Relaxed structures from a DFT study of Rh(cyclo[CH2CHCHCHCHCH])(EtCp) adsorbed on Rh(111)

They can include metastable forms and reference structures, such as a clean host or a free molecule. Learned potentials proposed many of the starting structures, and made any amorphous part.

A slab (C13H16Rh101), relaxed in rev-vdW-DF2 with the first 50 atoms held:
130
Lattice="13.4753 0 0 -6.7377 11.67 0 0 0 25" pbc="T T F"
Rh 0 1.556 6
Rh 2.695 1.556 6
Rh 5.39 1.556 6
Rh 8.085 1.556 6
Rh 10.78 1.556 6
Rh -1.347 3.89 6
Rh 1.348 3.89 6
Rh 4.043 3.89 6
Rh 6.738 3.89 6
Rh 9.433 3.89 6
Rh -2.695 6.224 6
Rh 0 6.224 6
Rh 2.695 6.224 6
Rh 5.39 6.224 6
Rh 8.085 6.224 6
Rh -4.043 8.558 6
Rh -1.347 8.558 6
Rh 1.348 8.558 6
Rh 4.043 8.558 6
Rh 6.738 8.558 6
Rh -5.39 10.892 6
Rh -2.695 10.892 6
Rh 0 10.892 6
Rh 2.695 10.892 6
Rh 5.39 10.892 6
Rh 1.348 0.778 8.2
Rh 4.043 0.778 8.2
Rh 6.738 0.778 8.2
Rh 9.433 0.778 8.2
Rh 12.128 0.778 8.2
Rh 0 3.112 8.2
Rh 2.695 3.112 8.2
Rh 5.39 3.112 8.2
Rh 8.085 3.112 8.2
Rh 10.78 3.112 8.2
Rh -1.347 5.446 8.2
Rh 1.348 5.446 8.2
Rh 4.043 5.446 8.2
Rh 6.738 5.446 8.2
Rh 9.433 5.446 8.2
Rh -2.695 7.78 8.2
Rh 0 7.78 8.2
Rh 2.695 7.78 8.2
Rh 5.39 7.78 8.2
Rh 8.085 7.78 8.2
Rh -4.043 10.114 8.2
Rh -1.347 10.114 8.2
Rh 1.348 10.114 8.2
Rh 4.043 10.114 8.2
Rh 6.738 10.114 8.2
Rh 0.003 4.667 10.344
Rh 8.083 4.673 10.348
Rh 5.39 -0.001 10.352
Rh -1.342 2.324 10.363
Rh 1.339 2.326 10.364
Rh 4.032 2.342 10.381
Rh 6.738 2.335 10.352
Rh 9.439 2.328 10.358
Rh -2.695 4.667 10.353
Rh 2.694 4.669 10.356
Rh 5.386 4.682 10.364
Rh -1.341 7.002 10.357
Rh 1.377 6.99 10.394
Rh 4.052 6.998 10.393
Rh 6.722 7.007 10.386
Rh 9.425 7.009 10.356
Rh -2.698 9.334 10.353
Rh 0.008 9.33 10.359
Rh 2.709 9.334 10.364
Rh 5.393 9.349 10.378
Rh 8.069 9.355 10.402
Rh -4.052 11.664 10.367
Rh 1.359 11.662 10.36
Rh 4.067 11.66 10.397
Rh 6.736 11.663 10.385
Rh 5.408 1.544 12.525
Rh 2.729 1.557 12.52
Rh 8.076 1.551 12.52
Rh 10.756 1.577 12.522
Rh -1.352 3.911 12.514
Rh 1.315 3.897 12.501
Rh 4.029 3.851 12.537
Rh 6.764 3.869 12.51
Rh 9.429 3.901 12.514
Rh -2.692 6.225 12.527
Rh -0.018 6.223 12.522
Rh 8.099 6.213 12.524
Rh -4.019 8.545 12.523
Rh 6.779 8.523 12.545
Rh -1.342 8.553 12.527
Rh 1.339 8.565 12.53
Rh 3.999 8.56 12.515
Rh -2.662 10.876 12.515
Rh 0.001 10.891 12.531
Rh 2.677 10.889 12.539
Rh -0.014 1.578 12.582
Rh 2.678 6.224 12.693
Rh 5.419 6.21 12.66
Rh -5.357 10.883 12.681
Rh 5.373 10.937 12.833
C 3.834 5.249 14.535
C 1.405 0.399 14.601
C 0.146 1.164 14.63
H 3.732 4.132 14.554
Rh 5.19 8.941 14.626
H 10.269 2.079 14.655
C 5.171 5.777 14.746
H 2.373 0.853 14.847
C 2.651 6.01 14.821
C -5.618 10.67 14.79
C 12.531 0.198 14.887
H 5.945 5.019 14.927
H 1.742 5.423 14.996
H 0.125 2.149 15.112
C 6.404 10.545 15.055
H -4.905 9.947 15.189
H 2.152 8.073 15.274
C 10.763 1.939 15.643
C 5.298 6.979 15.572
H 3.828 11.457 15.645
H 11.515 2.735 15.745
C 2.75 7.244 15.698
C 11.355 0.546 15.779
C 4.156 7.694 16.018
H 6.136 9.987 16.026
H 6.246 7.078 16.111
H 9.981 2.105 16.398
H 2.253 7.005 16.662
H 11.723 0.423 16.82
H 4.244 8.275 16.943

A slab (C13H16Rh101), relaxed in rev-vdW-DF2 with the first 50 atoms held:
130
Lattice="13.4753 0 0 -6.7377 11.67 0 0 0 25" pbc="T T F"
Rh 0 1.556 6
Rh 2.695 1.556 6
Rh 5.39 1.556 6
Rh 8.085 1.556 6
Rh 10.78 1.556 6
Rh -1.347 3.89 6
Rh 1.348 3.89 6
Rh 4.043 3.89 6
Rh 6.738 3.89 6
Rh 9.433 3.89 6
Rh -2.695 6.224 6
Rh 0 6.224 6
Rh 2.695 6.224 6
Rh 5.39 6.224 6
Rh 8.085 6.224 6
Rh -4.043 8.558 6
Rh -1.347 8.558 6
Rh 1.348 8.558 6
Rh 4.043 8.558 6
Rh 6.738 8.558 6
Rh -5.39 10.892 6
Rh -2.695 10.892 6
Rh 0 10.892 6
Rh 2.695 10.892 6
Rh 5.39 10.892 6
Rh 1.348 0.778 8.2
Rh 4.043 0.778 8.2
Rh 6.738 0.778 8.2
Rh 9.433 0.778 8.2
Rh 12.128 0.778 8.2
Rh 0 3.112 8.2
Rh 2.695 3.112 8.2
Rh 5.39 3.112 8.2
Rh 8.085 3.112 8.2
Rh 10.78 3.112 8.2
Rh -1.347 5.446 8.2
Rh 1.348 5.446 8.2
Rh 4.043 5.446 8.2
Rh 6.738 5.446 8.2
Rh 9.433 5.446 8.2
Rh -2.695 7.78 8.2
Rh 0 7.78 8.2
Rh 2.695 7.78 8.2
Rh 5.39 7.78 8.2
Rh 8.085 7.78 8.2
Rh -4.043 10.114 8.2
Rh -1.347 10.114 8.2
Rh 1.348 10.114 8.2
Rh 4.043 10.114 8.2
Rh 6.738 10.114 8.2
Rh 4.041 7.002 10.347
Rh 0.008 0.001 10.352
Rh 2.706 0.01 10.396
Rh -1.344 2.333 10.356
Rh 1.362 2.33 10.364
Rh 4.027 2.336 10.383
Rh 6.733 2.326 10.362
Rh 9.422 2.327 10.364
Rh -2.694 4.669 10.353
Rh 0.014 4.673 10.383
Rh 2.7 4.671 10.359
Rh 5.367 4.652 10.394
Rh 8.078 4.666 10.36
Rh -4.041 7.009 10.354
Rh -1.345 7.009 10.36
Rh 1.345 7.013 10.372
Rh 6.734 6.998 10.356
Rh -5.379 9.343 10.36
Rh -2.673 9.342 10.405
Rh -0.001 9.327 10.381
Rh 2.677 9.329 10.38
Rh 5.39 9.337 10.354
Rh -1.346 11.666 10.352
Rh 1.332 11.656 10.382
Rh 4.033 11.665 10.36
Rh -0.02 1.546 12.518
Rh 5.399 1.613 12.478
Rh 10.784 1.566 12.529
Rh -1.36 3.883 12.527
Rh 1.321 3.915 12.528
Rh 6.759 3.904 12.531
Rh 9.436 3.89 12.531
Rh -2.727 6.201 12.514
Rh -0.013 6.197 12.52
Rh 2.72 6.244 12.501
Rh 5.404 6.245 12.524
Rh 8.083 6.228 12.529
Rh -4.063 8.549 12.53
Rh 4.07 8.554 12.521
Rh 6.743 8.56 12.53
Rh -5.403 10.887 12.533
Rh 2.735 10.918 12.523
Rh 5.402 10.895 12.523
Rh 8.086 1.565 12.553
Rh -2.71 10.9 12.562
Rh 0.006 10.885 12.631
Rh 2.687 1.538 12.659
Rh 4.059 3.908 12.701
Rh -1.373 8.519 12.675
Rh 1.385 8.576 12.71
Rh 5.52 0.425 14.576
C 2.816 3.313 14.599
H 1.869 3.896 14.627
C -0.602 7.771 14.668
C 0.853 7.985 14.714
C -1.248 9.053 14.716
C 1.122 9.401 14.747
C -0.204 10.125 14.748
C 2.693 1.875 14.778
C 4.036 4.017 14.843
H 2.696 10.889 14.789
H 3.849 8.581 14.886
H 1.679 1.527 15.018
H 3.938 5.094 15.03
H -1.07 6.843 15.004
H 1.531 7.223 15.103
H -2.237 9.209 15.148
H 6.125 3.505 15.155
C 2.313 10.045 15.416
C 3.755 1.207 15.555
C 5.142 3.36 15.65
H -0.246 10.791 15.69
C 3.462 9.115 15.779
C 4.914 1.904 15.986
H 3.423 0.324 16.113
H 4.302 9.683 16.202
H 1.942 10.548 16.332
H 3.152 8.355 16.512
H 5.229 3.919 16.605
H 5.395 1.575 16.914

A slab (C13H16Rh101), relaxed in rev-vdW-DF2 with the first 50 atoms held:
130
Lattice="13.4753 0 0 -6.7377 11.67 0 0 0 25" pbc="T T F"
Rh 0 1.556 6
Rh 2.695 1.556 6
Rh 5.39 1.556 6
Rh 8.085 1.556 6
Rh 10.78 1.556 6
Rh -1.347 3.89 6
Rh 1.348 3.89 6
Rh 4.043 3.89 6
Rh 6.738 3.89 6
Rh 9.433 3.89 6
Rh -2.695 6.224 6
Rh 0 6.224 6
Rh 2.695 6.224 6
Rh 5.39 6.224 6
Rh 8.085 6.224 6
Rh -4.043 8.558 6
Rh -1.347 8.558 6
Rh 1.348 8.558 6
Rh 4.043 8.558 6
Rh 6.738 8.558 6
Rh -5.39 10.892 6
Rh -2.695 10.892 6
Rh 0 10.892 6
Rh 2.695 10.892 6
Rh 5.39 10.892 6
Rh 1.348 0.778 8.2
Rh 4.043 0.778 8.2
Rh 6.738 0.778 8.2
Rh 9.433 0.778 8.2
Rh 12.128 0.778 8.2
Rh 0 3.112 8.2
Rh 2.695 3.112 8.2
Rh 5.39 3.112 8.2
Rh 8.085 3.112 8.2
Rh 10.78 3.112 8.2
Rh -1.347 5.446 8.2
Rh 1.348 5.446 8.2
Rh 4.043 5.446 8.2
Rh 6.738 5.446 8.2
Rh 9.433 5.446 8.2
Rh -2.695 7.78 8.2
Rh 0 7.78 8.2
Rh 2.695 7.78 8.2
Rh 5.39 7.78 8.2
Rh 8.085 7.78 8.2
Rh -4.043 10.114 8.2
Rh -1.347 10.114 8.2
Rh 1.348 10.114 8.2
Rh 4.043 10.114 8.2
Rh 6.738 10.114 8.2
Rh 0.004 4.663 10.349
Rh 2.688 0.001 10.373
Rh 5.387 0.006 10.353
Rh -1.339 2.319 10.368
Rh 1.34 2.324 10.37
Rh 4.031 2.344 10.373
Rh 6.736 2.34 10.357
Rh 9.441 2.324 10.358
Rh -2.692 4.662 10.354
Rh 2.696 4.669 10.365
Rh 5.38 4.69 10.388
Rh 8.083 4.669 10.35
Rh -4.044 7.008 10.352
Rh -1.341 7.002 10.357
Rh 1.359 6.995 10.373
Rh 4.048 6.994 10.395
Rh 6.73 7.005 10.369
Rh -2.694 9.339 10.35
Rh 0.002 9.333 10.356
Rh 2.705 9.334 10.356
Rh 5.393 9.342 10.377
Rh -5.394 9.361 10.379
Rh 1.357 11.664 10.356
Rh 4.07 11.655 10.393
Rh 6.735 11.659 10.392
Rh 2.729 1.574 12.517
Rh 5.401 1.553 12.521
Rh 8.075 1.55 12.518
Rh 10.76 1.557 12.522
Rh -1.351 3.899 12.518
Rh 1.316 3.88 12.513
Rh 6.765 3.875 12.517
Rh 9.438 3.891 12.516
Rh -2.684 6.219 12.527
Rh -0.013 6.222 12.521
Rh 8.12 6.203 12.519
Rh -4.005 8.548 12.516
Rh 6.841 8.508 12.485
Rh -1.342 8.553 12.527
Rh 1.328 8.558 12.521
Rh 3.941 8.551 12.511
Rh -2.665 10.882 12.518
Rh -0.004 10.894 12.531
Rh 2.671 10.881 12.528
Rh -0.024 1.551 12.606
Rh 4.031 3.913 12.598
Rh 2.664 6.206 12.665
Rh -5.357 10.883 12.698
Rh 5.435 6.254 12.775
Rh 5.363 10.866 12.861
Rh 5.338 8.577 14.547
C 3.972 4.716 14.593
C 1.321 0.291 14.652
C 0.056 1.05 14.655
H 10.222 1.972 14.652
C 5.312 5.298 14.714
C 2.831 5.644 14.712
H 6.129 4.571 14.839
C -5.697 10.559 14.792
C 12.44 0.068 14.871
H 2.279 0.749 14.917
H 1.884 5.114 14.903
H 3.847 3.687 14.98
C 6.312 10.408 14.982
H 0.015 2.023 15.159
H -4.991 9.825 15.184
H 2.34 7.667 15.367
C 5.5 6.532 15.464
H 3.722 11.297 15.569
C 10.664 1.779 15.657
C 2.979 6.821 15.677
C 11.247 0.378 15.754
H 11.411 2.565 15.84
H 6.487 6.67 15.918
C 4.39 7.278 15.942
H 5.982 9.819 15.917
H 9.842 1.908 16.377
H 2.564 6.495 16.657
H 11.589 0.214 16.797
H 4.519 7.836 16.877

A slab (C13H16Rh101), relaxed in rev-vdW-DF2 with the first 50 atoms held:
130
Lattice="13.4753 0 0 -6.7377 11.67 0 0 0 25" pbc="T T F"
Rh 0 1.556 6
Rh 2.695 1.556 6
Rh 5.39 1.556 6
Rh 8.085 1.556 6
Rh 10.78 1.556 6
Rh -1.347 3.89 6
Rh 1.348 3.89 6
Rh 4.043 3.89 6
Rh 6.738 3.89 6
Rh 9.433 3.89 6
Rh -2.695 6.224 6
Rh 0 6.224 6
Rh 2.695 6.224 6
Rh 5.39 6.224 6
Rh 8.085 6.224 6
Rh -4.043 8.558 6
Rh -1.347 8.558 6
Rh 1.348 8.558 6
Rh 4.043 8.558 6
Rh 6.738 8.558 6
Rh -5.39 10.892 6
Rh -2.695 10.892 6
Rh 0 10.892 6
Rh 2.695 10.892 6
Rh 5.39 10.892 6
Rh 1.348 0.778 8.2
Rh 4.043 0.778 8.2
Rh 6.738 0.778 8.2
Rh 9.433 0.778 8.2
Rh 12.128 0.778 8.2
Rh 0 3.112 8.2
Rh 2.695 3.112 8.2
Rh 5.39 3.112 8.2
Rh 8.085 3.112 8.2
Rh 10.78 3.112 8.2
Rh -1.347 5.446 8.2
Rh 1.348 5.446 8.2
Rh 4.043 5.446 8.2
Rh 6.738 5.446 8.2
Rh 9.433 5.446 8.2
Rh -2.695 7.78 8.2
Rh 0 7.78 8.2
Rh 2.695 7.78 8.2
Rh 5.39 7.78 8.2
Rh 8.085 7.78 8.2
Rh -4.043 10.114 8.2
Rh -1.347 10.114 8.2
Rh 1.348 10.114 8.2
Rh 4.043 10.114 8.2
Rh 6.738 10.114 8.2
Rh 2.694 0.002 10.359
Rh 5.394 0.01 10.357
Rh 8.084 0.014 10.383
Rh 10.777 0.002 10.358
Rh 1.351 2.339 10.356
Rh 4.051 2.346 10.37
Rh 6.748 2.341 10.39
Rh 9.423 2.338 10.379
Rh 12.122 2.332 10.356
Rh 8.083 4.648 10.399
Rh 0.001 4.669 10.354
Rh 2.698 4.686 10.366
Rh 5.392 4.661 10.363
Rh 10.762 4.659 10.383
Rh -1.344 6.998 10.356
Rh 1.367 6.996 10.364
Rh 4.044 6.998 10.378
Rh 6.734 6.988 10.368
Rh 9.428 6.993 10.353
Rh -2.695 9.336 10.352
Rh 0.009 9.339 10.355
Rh 2.703 9.333 10.361
Rh 5.375 9.325 10.375
Rh 8.076 9.332 10.358
Rh 6.734 11.665 10.359
Rh 2.688 1.547 12.531
Rh 5.359 1.534 12.531
Rh 10.821 1.538 12.515
Rh 0.011 1.55 12.528
Rh -1.317 3.893 12.513
Rh 1.347 3.889 12.528
Rh 4.004 3.856 12.528
Rh -2.675 6.244 12.525
Rh -0.004 6.221 12.521
Rh 5.41 6.252 12.505
Rh 8.103 6.262 12.526
Rh -4.034 8.572 12.525
Rh -1.352 8.563 12.524
Rh 1.318 8.569 12.505
Rh 6.747 8.569 12.531
Rh -5.388 10.892 12.528
Rh -2.7 10.883 12.528
Rh -0.014 10.876 12.527
Rh 2.703 10.867 12.515
Rh 5.397 10.894 12.528
Rh 2.688 6.244 12.646
Rh 8.092 1.516 12.69
Rh 6.729 3.904 12.688
Rh 9.474 3.907 12.727
Rh 4.04 8.539 12.668
C 8.922 1.743 14.699
C 7.524 2.064 14.695
C 9.683 3.01 14.721
C 7.375 3.544 14.67
Rh 5.195 4.867 14.665
C 2.877 6.838 14.706
C 3.783 8.005 14.731
C 8.757 4.111 14.768
H -2.506 5.942 14.812
H 5.981 8.151 14.824
H 1.816 7.092 14.875
H 8.424 6.224 14.978
H 3.255 8.93 15.009
H 9.343 0.811 15.081
H 6.739 1.413 15.085
H 10.704 3.056 15.105
C 3.282 5.599 15.401
H 6.686 3.94 15.49
H 2.514 4.824 15.475
C 8.965 5.41 15.509
C 5.116 7.862 15.465
C -3.07 5.826 15.762
C 5.38 6.516 16.081
H -3.029 6.794 16.282
H 5.137 8.616 16.282
H -2.528 5.083 16.368
C 4.322 5.618 16.39
H 8.444 5.302 16.483
H 6.293 6.462 16.684
H 4.352 4.914 17.226

A slab (C13H16Rh101), relaxed in rev-vdW-DF2 with the first 50 atoms held:
130
Lattice="13.4753 0 0 -6.7377 11.67 0 0 0 25" pbc="T T F"
Rh 0 1.556 6
Rh 2.695 1.556 6
Rh 5.39 1.556 6
Rh 8.085 1.556 6
Rh 10.78 1.556 6
Rh -1.347 3.89 6
Rh 1.348 3.89 6
Rh 4.043 3.89 6
Rh 6.738 3.89 6
Rh 9.433 3.89 6
Rh -2.695 6.224 6
Rh 0 6.224 6
Rh 2.695 6.224 6
Rh 5.39 6.224 6
Rh 8.085 6.224 6
Rh -4.043 8.558 6
Rh -1.347 8.558 6
Rh 1.348 8.558 6
Rh 4.043 8.558 6
Rh 6.738 8.558 6
Rh -5.39 10.892 6
Rh -2.695 10.892 6
Rh 0 10.892 6
Rh 2.695 10.892 6
Rh 5.39 10.892 6
Rh 1.348 0.778 8.2
Rh 4.043 0.778 8.2
Rh 6.738 0.778 8.2
Rh 9.433 0.778 8.2
Rh 12.128 0.778 8.2
Rh 0 3.112 8.2
Rh 2.695 3.112 8.2
Rh 5.39 3.112 8.2
Rh 8.085 3.112 8.2
Rh 10.78 3.112 8.2
Rh -1.347 5.446 8.2
Rh 1.348 5.446 8.2
Rh 4.043 5.446 8.2
Rh 6.738 5.446 8.2
Rh 9.433 5.446 8.2
Rh -2.695 7.78 8.2
Rh 0 7.78 8.2
Rh 2.695 7.78 8.2
Rh 5.39 7.78 8.2
Rh 8.085 7.78 8.2
Rh -4.043 10.114 8.2
Rh -1.347 10.114 8.2
Rh 1.348 10.114 8.2
Rh 4.043 10.114 8.2
Rh 6.738 10.114 8.2
Rh 0.001 0.002 10.35
Rh 5.388 0 10.357
Rh 10.785 0.001 10.353
Rh 1.347 2.339 10.353
Rh 4.046 2.34 10.356
Rh 6.737 2.342 10.357
Rh 9.437 2.343 10.351
Rh -1.349 2.356 10.386
Rh -2.683 4.676 10.391
Rh -0.01 4.674 10.381
Rh 2.691 4.669 10.352
Rh 5.39 4.695 10.388
Rh 8.093 4.679 10.364
Rh -4.042 7.002 10.357
Rh -1.349 6.99 10.384
Rh 1.333 6.994 10.382
Rh 4.044 6.997 10.359
Rh 6.736 7.008 10.39
Rh -2.701 9.32 10.374
Rh -0.004 9.327 10.353
Rh 2.709 9.32 10.375
Rh 5.402 9.326 10.36
Rh 8.069 9.321 10.39
Rh -4.046 11.664 10.354
Rh 1.351 11.667 10.351
Rh 0.014 1.539 12.515
Rh 8.078 1.54 12.524
Rh 10.771 1.535 12.524
Rh 2.707 1.552 12.526
Rh 5.392 1.553 12.527
Rh 1.383 3.863 12.513
Rh 4.04 3.875 12.528
Rh 6.737 3.869 12.529
Rh 9.407 3.861 12.525
Rh 2.703 6.215 12.505
Rh 8.06 6.191 12.503
Rh -4.029 8.612 12.546
Rh -1.337 8.597 12.525
Rh 1.353 8.578 12.527
Rh 4.016 8.576 12.537
Rh -5.384 10.914 12.529
Rh -2.688 10.903 12.528
Rh 0.007 10.902 12.526
Rh 2.689 10.899 12.525
Rh 5.39 10.918 12.509
Rh -2.677 6.221 12.633
Rh -1.345 3.849 12.741
Rh 0.034 6.238 12.704
Rh 5.404 6.197 12.674
Rh 6.75 8.59 12.669
Rh 9.178 6.959 14.557
C 5.363 7.838 14.581
H 4.373 8.353 14.601
C -0.526 4.147 14.745
C 0.192 5.437 14.721
C -2.146 5.886 14.682
C -0.78 6.491 14.694
H 11.09 1.565 14.843
C -1.942 4.398 14.77
C 5.377 6.417 14.805
C 6.523 8.666 14.803
H 9.537 3.604 14.927
H 4.392 5.982 15.018
H 6.328 9.729 14.989
H -0.059 3.24 15.135
H 1.205 5.54 15.113
H -0.606 7.498 15.076
H 6.858 4.876 15.216
C 10.498 3.567 15.49
H -2.782 6.255 15.566
C 7.648 8.098 15.559
C 6.487 5.819 15.664
C 10.869 2.121 15.778
C 7.634 6.749 16
H 8.258 8.834 16.097
H 10.041 1.599 16.278
H 11.763 2.048 16.417
H 10.281 4.088 16.446
H 6.021 5.506 16.622
H 8.149 6.508 16.938
